Relaxed structures from a DFT study of a neutral C atom on P's site in H-covered InP(001)-2×2

They can include metastable forms and reference structures, such as a clean host or a free molecule. Learned potentials proposed many of the starting structures, and made any amorphous part.

A slab (CH16In56P63), relaxed in r2SCAN+rVV10 with the first 28 atoms held:
136
Lattice="11.7716 0 0 0 11.7716 0 0 0 35" pbc="T T F"
H 0.703 0.703 6
H 6.588 0.703 6
H 2.24 2.24 6
H 8.126 2.24 6
H 5.183 5.183 6
H 11.069 5.183 6
H 0.703 6.588 6
H 6.588 6.588 6
H 2.24 8.126 6
H 8.126 8.126 6
H 5.183 11.069 6
H 11.069 11.069 6
P 1.472 1.472 6.929
P 7.357 1.472 6.929
P 4.414 4.414 6.929
P 10.3 4.414 6.929
P 1.472 7.357 6.929
P 7.357 7.357 6.929
P 4.414 10.3 6.929
P 10.3 10.3 6.929
In 2.943 0 8.4
In 8.829 0 8.4
In 0 2.943 8.4
In 5.886 2.943 8.4
In 2.943 5.886 8.4
In 8.829 5.886 8.4
In 0 8.829 8.4
In 5.886 8.829 8.4
P 4.407 1.504 9.869
P 10.294 1.507 9.87
P 1.502 4.41 9.867
P 7.393 4.408 9.869
P 4.406 7.395 9.868
P 10.296 7.388 9.868
P 1.51 10.292 9.868
P 7.39 10.293 9.869
In 0.036 0.03 11.314
In 5.918 0.032 11.324
In 0.022 5.908 11.324
In 5.917 5.921 11.314
In 2.99 2.996 11.375
In 8.882 2.996 11.384
In 3.005 8.891 11.384
In 8.881 8.876 11.375
P 1.502 1.502 12.806
P 7.389 1.503 12.806
P 4.468 4.466 12.809
P 10.349 4.463 12.842
P 1.503 7.389 12.793
P 7.388 7.388 12.806
P 4.472 10.358 12.841
P 10.352 10.353 12.809
In 8.874 0.032 14.29
In 2.999 0.067 14.308
In 0.02 2.951 14.307
In 5.916 2.986 14.29
In 2.982 5.924 14.272
In 8.839 5.907 14.307
In 0.036 8.866 14.272
In 5.951 8.883 14.308
P 1.529 4.428 15.731
P 4.472 7.381 15.735
P 10.314 7.414 15.735
P 1.495 10.358 15.731
P 4.487 1.512 15.786
P 10.299 1.512 15.786
P 7.397 4.414 15.782
P 7.398 10.372 15.782
In 0.011 5.893 17.145
In 0.019 0.033 17.232
In 2.999 2.984 17.239
In 5.922 5.902 17.232
In 3.007 8.896 17.152
In 8.867 8.887 17.239
In 6.118 0.227 17.331
In 8.671 2.79 17.336
C 7.394 1.508 18.598
P 10.286 4.401 18.559
P 1.508 7.393 18.57
P 4.505 10.39 18.56
P 1.508 1.507 18.712
P 4.498 4.408 18.736
P 7.393 7.393 18.713
P 10.294 10.383 18.736
In 8.651 0.262 19.907
In 6.138 2.755 19.907
In 11.741 3.02 20.096
In 8.919 5.868 20.097
In 2.959 5.956 20.081
In 0.058 8.832 20.081
In 5.869 8.92 20.098
In 3.048 11.768 20.097
P 4.577 1.453 21.528
P 10.212 1.565 21.528
P 7.453 4.326 21.5
P 1.436 4.527 21.545
P 1.581 10.261 21.545
P 7.336 10.462 21.5
P 10.412 7.324 21.574
P 4.376 7.465 21.575
In 0.014 0.034 22.775
In 3.003 2.983 22.775
In 5.939 5.879 22.776
In 8.849 8.909 22.776
In 5.934 0.021 23.169
In 8.856 2.997 23.17
In 0.055 5.912 23.194
In 2.963 8.877 23.195
P 1.508 1.508 24.173
P 4.453 4.449 24.212
P 7.394 7.394 24.172
P 10.336 10.339 24.212
P 7.395 1.509 24.755
P 10.336 4.452 24.757
P 1.509 7.395 24.775
P 4.453 10.338 24.757
In 2.907 0.298 25.903
In 0.111 2.721 25.903
In 5.669 3.038 25.923
In 3.244 5.857 25.928
In 8.8 6.192 25.902
In 5.99 8.598 25.902
In 11.546 8.933 25.928
In 9.122 11.751 25.923
P 2.27 3.687 27.118
P 6.64 5.214 27.113
P 8.15 9.576 27.113
P 0.748 11.103 27.118
P 10.977 0.884 27.476
P 3.813 2.135 27.476
P 5.095 6.762 27.482
P 9.695 8.027 27.482
H 6.992 4.889 28.446
H 7.799 9.902 28.446
H 1.926 4.016 28.452
H 1.093 10.775 28.452

A slab (CH16In56P63), relaxed in r2SCAN+rVV10 with the first 28 atoms held:
136
Lattice="11.7716 0 0 0 11.7716 0 0 0 35" pbc="T T F"
H 0.703 0.703 6
H 6.588 0.703 6
H 2.24 2.24 6
H 8.126 2.24 6
H 5.183 5.183 6
H 11.069 5.183 6
H 0.703 6.588 6
H 6.588 6.588 6
H 2.24 8.126 6
H 8.126 8.126 6
H 5.183 11.069 6
H 11.069 11.069 6
P 1.472 1.472 6.929
P 7.357 1.472 6.929
P 4.414 4.414 6.929
P 10.3 4.414 6.929
P 1.472 7.357 6.929
P 7.357 7.357 6.929
P 4.414 10.3 6.929
P 10.3 10.3 6.929
In 2.943 0 8.4
In 8.829 0 8.4
In 0 2.943 8.4
In 5.886 2.943 8.4
In 2.943 5.886 8.4
In 8.829 5.886 8.4
In 0 8.829 8.4
In 5.886 8.829 8.4
P 4.414 1.501 9.863
P 10.289 1.509 9.861
P 1.501 4.413 9.88
P 7.394 4.405 9.862
P 4.406 7.393 9.861
P 10.297 7.386 9.863
P 1.508 10.291 9.859
P 7.385 10.3 9.881
In 0.023 0.022 11.294
In 5.923 0.054 11.344
In 5.907 5.912 11.308
In 11.766 5.897 11.342
In 3.023 3.006 11.377
In 8.884 2.994 11.387
In 2.996 8.883 11.373
In 8.868 8.852 11.379
P 1.5 1.503 12.755
P 7.368 1.554 12.834
P 4.512 4.446 12.835
P 7.404 7.333 12.801
P 1.497 7.383 12.785
P 10.343 10.348 12.793
P 4.468 10.352 12.824
P 10.298 4.482 12.869
In 8.865 0.052 14.247
In 0.03 2.956 14.245
In 2.996 5.917 14.243
In 5.936 8.824 14.245
In 2.982 0.077 14.257
In 0.003 8.84 14.256
In 6.1 3.171 14.43
In 8.653 5.749 14.429
P 10.298 1.542 15.73
P 4.477 1.576 15.682
P 1.527 4.425 15.7
C 7.379 4.46 15.7
P 4.512 7.325 15.724
P 10.262 7.361 15.681
P 7.413 10.312 15.702
P 1.488 10.35 15.697
In 8.675 3.166 16.93
In 6.109 5.72 17.006
In 5.918 0.047 17.103
In 0.013 5.912 17.102
In 2.998 8.841 17.093
In 0.008 0.051 17.187
In 2.995 2.975 17.208
In 8.865 8.845 17.208
P 7.408 1.552 18.502
P 10.284 4.427 18.507
P 1.506 7.385 18.543
P 4.45 10.33 18.549
P 4.505 4.462 18.635
P 7.374 7.331 18.629
P 1.503 1.501 18.681
P 10.334 10.333 18.686
In 8.816 0.113 20.036
In 11.723 3.016 20.037
In 2.973 5.958 20.032
In 5.879 8.859 20.032
In 5.955 2.916 20.054
In 8.916 5.882 20.054
In 0.077 8.807 20.071
In 3.025 11.76 20.071
P 7.469 4.365 21.525
P 1.429 4.522 21.491
P 1.583 10.252 21.538
P 7.313 10.406 21.492
P 4.522 1.426 21.558
P 10.255 1.579 21.557
P 10.408 7.312 21.558
P 4.377 7.458 21.553
In 0.04 0.023 22.798
In 2.956 2.987 22.784
In 5.933 5.9 22.796
In 8.848 8.88 22.784
In 5.937 0.004 23.17
In 8.846 2.99 23.184
In 0.06 5.898 23.17
In 2.97 8.866 23.186
P 1.504 1.505 24.201
P 4.441 4.443 24.197
P 7.391 7.394 24.196
P 10.33 10.331 24.202
P 7.39 1.494 24.751
P 10.341 4.446 24.751
P 1.508 7.383 24.755
P 4.453 10.328 24.756
In 2.913 0.291 25.917
In 0.1 2.715 25.925
In 5.657 3.034 25.912
In 3.238 5.847 25.925
In 8.802 6.179 25.912
In 5.989 8.598 25.925
In 11.546 8.923 25.918
In 9.121 11.736 25.926
P 2.266 3.684 27.118
P 6.638 5.197 27.101
P 8.152 9.57 27.117
P 0.749 11.087 27.109
P 10.97 0.866 27.479
P 3.818 2.133 27.477
P 5.088 6.747 27.477
P 9.703 8.018 27.477
H 6.979 4.858 28.433
H 1.088 10.75 28.442
H 1.933 4.019 28.452
H 7.818 9.903 28.452

A slab (CH16In56P63), relaxed in r2SCAN+rVV10 with the first 28 atoms held:
136
Lattice="11.7716 0 0 0 11.7716 0 0 0 35" pbc="T T F"
H 0.703 0.703 6
H 6.588 0.703 6
H 2.24 2.24 6
H 8.126 2.24 6
H 5.183 5.183 6
H 11.069 5.183 6
H 0.703 6.588 6
H 6.588 6.588 6
H 2.24 8.126 6
H 8.126 8.126 6
H 5.183 11.069 6
H 11.069 11.069 6
P 1.472 1.472 6.929
P 7.357 1.472 6.929
P 4.414 4.414 6.929
P 10.3 4.414 6.929
P 1.472 7.357 6.929
P 7.357 7.357 6.929
P 4.414 10.3 6.929
P 10.3 10.3 6.929
In 2.943 0 8.4
In 8.829 0 8.4
In 0 2.943 8.4
In 5.886 2.943 8.4
In 2.943 5.886 8.4
In 8.829 5.886 8.4
In 0 8.829 8.4
In 5.886 8.829 8.4
P 4.413 1.501 9.881
P 10.291 1.508 9.859
P 1.501 4.414 9.863
P 7.393 4.406 9.861
P 4.405 7.394 9.863
P 10.3 7.386 9.881
P 1.51 10.289 9.861
P 7.386 10.297 9.862
In 0.023 0.022 11.294
In 0.055 5.922 11.344
In 5.912 5.906 11.308
In 5.898 11.766 11.342
In 3.006 3.023 11.377
In 8.883 2.996 11.373
In 2.994 8.884 11.387
In 8.852 8.869 11.379
P 1.504 1.5 12.755
P 7.383 1.497 12.785
P 4.446 4.512 12.835
P 10.352 4.468 12.824
P 1.554 7.368 12.834
P 7.333 7.403 12.8
P 10.348 10.343 12.793
P 4.482 10.298 12.87
In 2.958 0.031 14.246
In 5.916 2.995 14.244
In 8.826 5.938 14.245
In 0.05 8.863 14.248
In 8.842 0.005 14.256
In 0.076 2.98 14.257
In 3.172 6.101 14.429
In 5.749 8.652 14.428
P 4.426 1.526 15.705
P 10.35 1.488 15.701
P 1.577 4.477 15.678
P 7.325 4.513 15.72
C 4.46 7.379 15.701
P 10.312 7.412 15.706
P 1.542 10.298 15.726
P 7.362 10.262 15.678
In 3.163 8.678 16.929
In 5.723 6.108 17.005
In 5.916 0.01 17.103
In 8.838 3.002 17.094
In 0.05 5.915 17.103
In 0.054 0.005 17.187
In 2.972 2.998 17.208
In 8.842 8.868 17.208
P 7.386 1.505 18.543
P 10.331 4.45 18.549
P 1.553 7.408 18.501
P 4.428 10.283 18.507
P 4.463 4.505 18.635
P 7.331 7.373 18.629
P 1.501 1.503 18.681
P 10.333 10.335 18.686
In 5.947 2.961 20.031
In 8.872 5.891 20.032
In 0.102 8.804 20.036
In 3.029 11.736 20.037
In 8.82 0.09 20.072
In 11.748 3.013 20.072
In 2.929 5.967 20.055
In 5.87 8.904 20.055
P 4.521 1.431 21.519
P 7.46 4.375 21.525
P 1.425 4.524 21.53
P 10.404 7.314 21.519
P 1.581 10.254 21.529
P 7.311 10.41 21.53
P 10.254 1.581 21.568
P 4.368 7.467 21.554
In 0.044 0.019 22.8
In 2.967 2.976 22.784
In 5.922 5.913 22.797
In 8.86 8.868 22.784
In 5.925 0.033 23.171
In 8.84 2.997 23.186
In 0.032 5.911 23.171
In 2.964 8.873 23.184
P 1.506 1.504 24.202
P 4.444 4.44 24.198
P 7.395 7.391 24.197
P 10.332 10.329 24.203
P 7.383 1.507 24.756
P 10.329 4.453 24.757
P 1.495 7.39 24.751
P 4.446 10.341 24.752
In 2.909 0.295 25.927
In 0.098 2.719 25.918
In 5.655 3.044 25.926
In 3.228 5.85 25.912
In 8.792 6.183 25.926
In 5.986 8.608 25.912
In 11.542 8.927 25.927
In 9.117 11.739 25.918
P 2.259 3.691 27.114
P 6.625 5.212 27.112
P 8.145 9.577 27.114
P 0.742 11.094 27.115
P 10.962 0.875 27.473
P 3.809 2.141 27.483
P 5.073 6.764 27.465
P 9.695 8.027 27.484
H 1.922 4.03 28.447
H 6.956 4.881 28.448
H 7.808 9.915 28.447
H 1.074 10.763 28.451
